Relaxed structures from a DFT study of CoCp(CO)2 adsorbed on Si0.5Ge0.5(100)-(2×1), with one Cl on each dimer atom

They can include metastable forms and reference structures, such as a clean host or a free molecule. Learned potentials proposed many of the starting structures, and made any amorphous part.

A slab (C7Cl8CoGe28H21O2Si28), relaxed in r2SCAN+rVV10 with the first 32 atoms held:
95
Lattice="11.0667 0 0 0 11.0667 0 0 0 32" pbc="T T F"
H 3.596 0.844 5.008
H 9.13 0.837 5.006
H 4.705 1.918 5.013
H 10.255 1.961 5.027
H 0.814 3.579 5.035
H 6.37 3.603 5.013
H 1.926 4.693 5.019
H 7.489 4.716 5.039
H 9.122 6.337 5.039
H 3.593 6.367 5
H 4.722 7.495 5.027
H 10.248 7.492 5.04
H 0.82 9.111 5.042
H 6.348 9.117 5.04
H 1.931 10.231 5.012
H 7.464 10.232 5.009
Ge 2.767 0 5.954
Ge 8.3 0 5.954
Si 0 2.767 5.954
Ge 5.533 2.767 5.954
Ge 2.767 5.533 5.954
Si 8.3 5.533 5.954
Si 0 8.3 5.954
Si 5.533 8.3 5.954
Si 1.383 1.383 7.337
Ge 6.917 1.383 7.337
Si 4.15 4.15 7.337
Ge 9.683 4.15 7.337
Si 1.383 6.917 7.337
Si 6.917 6.917 7.337
Ge 4.15 9.683 7.337
Ge 9.683 9.683 7.337
Si 2.724 2.805 8.667
Si 0.047 5.513 8.698
Ge 5.536 5.534 8.715
Ge 2.752 8.281 8.735
Si 8.259 8.3 8.682
Si 5.546 11.048 8.71
Ge 0.001 0.044 8.755
Ge 8.331 2.744 8.78
Ge 4.113 1.384 9.986
Ge 9.659 6.896 9.989
Si 1.365 4.125 10.122
Si 6.937 4.168 10.06
Si 1.398 9.702 10.057
Si 9.716 1.401 10.214
Ge 4.163 6.921 10.207
Ge 6.906 9.663 10.155
Ge 5.536 2.78 11.363
Si 8.28 5.54 11.38
Ge 11.053 8.321 11.366
Si 2.765 11.057 11.372
Si 0.034 2.766 11.567
Ge 2.729 5.491 11.591
Si 5.538 8.303 11.627
Ge 8.34 11.06 11.609
Si 1.433 1.296 12.825
Si 4.104 9.767 12.835
Ge 6.833 1.417 12.911
Ge 4.219 4.099 12.936
Ge 9.652 4.226 12.868
Si 6.968 6.846 12.853
Ge 1.294 6.963 12.918
Si 9.774 9.63 12.895
Si 5.018 0.445 14.106
Ge 3.274 2.177 14.108
Ge 7.76 3.315 14.137
Si 6.041 5.089 14.128
Ge 8.813 7.783 14.091
Ge 2.251 8.881 14.084
Si 0.482 10.608 14.081
Si 10.548 6.036 14.151
Cl 11.049 0.051 15.997
Cl 5.525 11.005 16.025
Cl 2.743 2.658 16.148
Cl 11.012 5.539 16.08
Cl 5.561 5.611 16.052
Cl 8.255 8.342 16.112
Cl 2.776 8.389 16.132
Cl 8.262 2.812 16.179
H 5.549 8.329 17.521
C 5.536 8.647 18.551
O 9.107 11.001 18.589
H 3.679 9.861 18.697
C 8.016 10.758 18.861
O 5.635 2.107 19.049
C 5.936 1.002 19.148
C 4.556 9.448 19.172
Co 6.389 10.417 19.285
H 7.452 7.825 19.354
C 6.546 8.385 19.528
C 4.934 9.643 20.55
C 6.149 8.967 20.775
H 4.384 10.226 21.272
H 6.703 8.928 21.699

A slab (C7Cl8CoGe28H21O2Si28), relaxed in r2SCAN+rVV10 with the first 32 atoms held:
95
Lattice="11.0667 0 0 0 11.0667 0 0 0 32" pbc="T T F"
H 3.596 0.844 5.008
H 9.13 0.837 5.006
H 4.705 1.918 5.013
H 10.255 1.961 5.027
H 0.814 3.579 5.035
H 6.37 3.603 5.013
H 1.926 4.693 5.019
H 7.489 4.716 5.039
H 9.122 6.337 5.039
H 3.593 6.367 5
H 4.722 7.495 5.027
H 10.248 7.492 5.04
H 0.82 9.111 5.042
H 6.348 9.117 5.04
H 1.931 10.231 5.012
H 7.464 10.232 5.009
Ge 2.767 0 5.954
Ge 8.3 0 5.954
Si 0 2.767 5.954
Ge 5.533 2.767 5.954
Ge 2.767 5.533 5.954
Si 8.3 5.533 5.954
Si 0 8.3 5.954
Si 5.533 8.3 5.954
Si 1.383 1.383 7.337
Ge 6.917 1.383 7.337
Si 4.15 4.15 7.337
Ge 9.683 4.15 7.337
Si 1.383 6.917 7.337
Si 6.917 6.917 7.337
Ge 4.15 9.683 7.337
Ge 9.683 9.683 7.337
Si 2.725 2.805 8.668
Si 0.047 5.514 8.696
Ge 5.536 5.534 8.718
Ge 2.752 8.281 8.736
Si 8.258 8.302 8.681
Si 5.546 11.048 8.709
Ge 0.001 0.044 8.757
Ge 8.329 2.744 8.78
Ge 4.115 1.383 9.986
Ge 9.66 6.897 9.985
Si 1.367 4.128 10.12
Si 6.935 4.164 10.063
Si 1.401 9.702 10.06
Si 9.713 1.402 10.215
Ge 4.163 6.924 10.21
Ge 6.903 9.665 10.155
Ge 5.534 2.775 11.371
Si 8.279 5.543 11.373
Ge 11.054 8.319 11.363
Si 2.771 11.058 11.375
Si 0.034 2.768 11.562
Ge 2.728 5.493 11.592
Si 5.536 8.309 11.631
Ge 8.335 11.062 11.611
Si 1.433 1.298 12.818
Si 6.968 6.848 12.847
Ge 6.831 1.415 12.928
Ge 4.215 4.099 12.939
Ge 9.655 4.233 12.856
Ge 1.295 6.966 12.92
Si 9.773 9.63 12.887
Si 4.103 9.77 12.851
Si 5.01 0.451 14.132
Ge 3.26 2.184 14.119
Ge 7.764 3.328 14.124
Si 6.038 5.095 14.124
Si 10.55 6.037 14.148
Ge 8.816 7.782 14.081
Ge 2.242 8.886 14.094
Si 0.476 10.613 14.069
Cl 11.035 0.09 15.981
Cl 5.561 5.623 16.044
Cl 2.696 2.675 16.148
Cl 10.995 5.533 16.075
Cl 8.258 8.327 16.107
Cl 2.734 8.417 16.148
Cl 5.491 11.012 16.058
Cl 8.309 2.841 16.164
H 8.28 0.032 17.354
C 8.491 0.075 18.41
O 10.773 3.756 18.767
H 9.734 9.331 18.763
H 7.544 1.996 19.041
C 10.518 2.651 18.963
O 1.858 0.262 19.124
C 0.748 0.557 19.187
C 9.253 10.214 19.155
Co 10.158 1.003 19.276
C 8.107 1.114 19.306
C 9.29 10.649 20.53
C 8.572 0.787 20.625
H 9.805 10.145 21.332
H 8.427 1.381 21.513

A slab (C7Cl8CoGe28H21O2Si28), relaxed in r2SCAN+rVV10 with the first 32 atoms held:
95
Lattice="11.0667 0 0 0 11.0667 0 0 0 32" pbc="T T F"
H 3.596 0.844 5.008
H 9.13 0.837 5.006
H 4.705 1.918 5.013
H 10.255 1.961 5.027
H 0.814 3.579 5.035
H 6.37 3.603 5.013
H 1.926 4.693 5.019
H 7.489 4.716 5.039
H 9.122 6.337 5.039
H 3.593 6.367 5
H 4.722 7.495 5.027
H 10.248 7.492 5.04
H 0.82 9.111 5.042
H 6.348 9.117 5.04
H 1.931 10.231 5.012
H 7.464 10.232 5.009
Ge 2.767 0 5.954
Ge 8.3 0 5.954
Si 0 2.767 5.954
Ge 5.533 2.767 5.954
Ge 2.767 5.533 5.954
Si 8.3 5.533 5.954
Si 0 8.3 5.954
Si 5.533 8.3 5.954
Si 1.383 1.383 7.337
Ge 6.917 1.383 7.337
Si 4.15 4.15 7.337
Ge 9.683 4.15 7.337
Si 1.383 6.917 7.337
Si 6.917 6.917 7.337
Ge 4.15 9.683 7.337
Ge 9.683 9.683 7.337
Si 2.724 2.805 8.668
Si 0.047 5.513 8.697
Ge 5.536 5.533 8.716
Ge 2.752 8.281 8.735
Si 8.259 8.301 8.682
Si 5.545 11.048 8.71
Ge 0.001 0.044 8.756
Ge 8.331 2.743 8.779
Ge 4.112 1.383 9.987
Ge 9.661 6.898 9.988
Si 1.365 4.125 10.121
Si 6.937 4.165 10.059
Si 1.398 9.702 10.058
Si 9.715 1.4 10.215
Ge 4.162 6.921 10.208
Ge 6.904 9.664 10.155
Ge 5.535 2.778 11.365
Si 8.28 5.54 11.373
Ge 11.055 8.321 11.367
Si 2.765 11.056 11.374
Si 0.034 2.765 11.566
Ge 2.728 5.491 11.591
Si 5.537 8.306 11.626
Ge 8.338 11.06 11.61
Si 1.432 1.295 12.828
Si 6.968 6.845 12.843
Si 4.101 9.767 12.839
Ge 6.831 1.415 12.917
Ge 4.217 4.098 12.936
Ge 9.653 4.228 12.861
Ge 1.296 6.964 12.922
Si 9.772 9.628 12.895
Si 5.015 0.441 14.116
Ge 3.273 2.178 14.112
Ge 7.755 3.325 14.123
Si 6.036 5.097 14.125
Si 10.546 6.036 14.148
Ge 8.81 7.779 14.084
Ge 2.253 8.878 14.098
Si 0.482 10.603 14.081
Cl 11.052 0.058 16.003
Cl 5.577 5.631 16.043
Cl 5.512 10.97 16.029
Cl 2.734 2.668 16.149
Cl 11.005 5.541 16.079
Cl 8.23 8.328 16.099
Cl 2.767 8.41 16.145
Cl 8.27 2.838 16.172
H 8.283 0.032 17.309
C 8.107 11.043 18.371
H 6.663 1.63 18.742
O 6.296 7.107 18.916
H 9.296 9.261 18.992
C 7.256 0.815 19.129
C 6.422 8.242 19.06
C 4.89 10.179 19.211
O 3.753 10.34 19.158
Co 6.588 9.933 19.294
C 8.639 10.072 19.265
C 7.313 0.4 20.509
C 8.173 10.359 20.594
H 6.765 0.849 21.322
H 8.412 9.796 21.482

A slab (C7Cl8CoGe28H21O2Si28), relaxed in r2SCAN+rVV10 with the first 32 atoms held:
95
Lattice="11.0667 0 0 0 11.0667 0 0 0 32" pbc="T T F"
H 3.596 0.844 5.008
H 9.13 0.837 5.006
H 4.705 1.918 5.013
H 10.255 1.961 5.027
H 0.814 3.579 5.035
H 6.37 3.603 5.013
H 1.926 4.693 5.019
H 7.489 4.716 5.039
H 9.122 6.337 5.039
H 3.593 6.367 5
H 4.722 7.495 5.027
H 10.248 7.492 5.04
H 0.82 9.111 5.042
H 6.348 9.117 5.04
H 1.931 10.231 5.012
H 7.464 10.232 5.009
Ge 2.767 0 5.954
Ge 8.3 0 5.954
Si 0 2.767 5.954
Ge 5.533 2.767 5.954
Ge 2.767 5.533 5.954
Si 8.3 5.533 5.954
Si 0 8.3 5.954
Si 5.533 8.3 5.954
Si 1.383 1.383 7.337
Ge 6.917 1.383 7.337
Si 4.15 4.15 7.337
Ge 9.683 4.15 7.337
Si 1.383 6.917 7.337
Si 6.917 6.917 7.337
Ge 4.15 9.683 7.337
Ge 9.683 9.683 7.337
Si 2.725 2.804 8.668
Si 0.048 5.513 8.696
Ge 5.537 5.532 8.718
Ge 2.752 8.281 8.736
Si 8.259 8.301 8.682
Si 5.547 11.047 8.709
Ge 0.001 0.043 8.758
Ge 8.332 2.742 8.78
Ge 4.114 1.38 9.985
Ge 9.663 6.897 9.986
Si 1.365 4.125 10.12
Si 6.939 4.163 10.062
Si 1.399 9.701 10.062
Si 9.715 1.4 10.217
Ge 4.163 6.923 10.208
Ge 6.906 9.666 10.156
Ge 5.539 2.77 11.364
Si 8.286 5.541 11.373
Ge 11.053 8.322 11.37
Si 2.769 11.056 11.376
Si 0.035 2.766 11.567
Ge 2.727 5.492 11.586
Si 5.539 8.308 11.627
Ge 8.339 11.059 11.616
Si 1.435 1.295 12.826
Si 6.973 6.848 12.838
Si 4.106 9.769 12.846
Ge 6.835 1.415 12.927
Ge 4.221 4.099 12.922
Ge 9.656 4.229 12.866
Ge 1.295 6.962 12.92
Si 9.772 9.627 12.903
Si 5.016 0.446 14.129
Ge 3.274 2.185 14.104
Ge 7.757 3.329 14.129
Si 6.038 5.098 14.107
Ge 8.807 7.779 14.098
Ge 2.253 8.876 14.093
Si 0.484 10.605 14.084
Si 10.548 6.038 14.153
Cl 11.06 0.067 16.002
Cl 5.552 5.646 16.021
Cl 5.481 10.995 16.049
Cl 2.724 2.703 16.138
Cl 11.014 5.544 16.085
Cl 8.24 8.304 16.118
Cl 2.785 8.373 16.135
Cl 8.251 2.867 16.183
H 2.823 5.529 17.39
C 3.072 5.53 18.439
H 4.384 3.748 18.663
O 5.22 9.254 18.765
C 5.016 8.139 18.969
C 3.889 4.596 19.111
O 7.532 5.865 19.135
C 6.411 6.109 19.201
H 2.084 7.386 19.19
Co 4.735 6.479 19.292
C 2.685 6.514 19.397
C 3.963 4.972 20.502
C 3.205 6.143 20.682
H 4.524 4.451 21.262
H 3.071 6.689 21.602
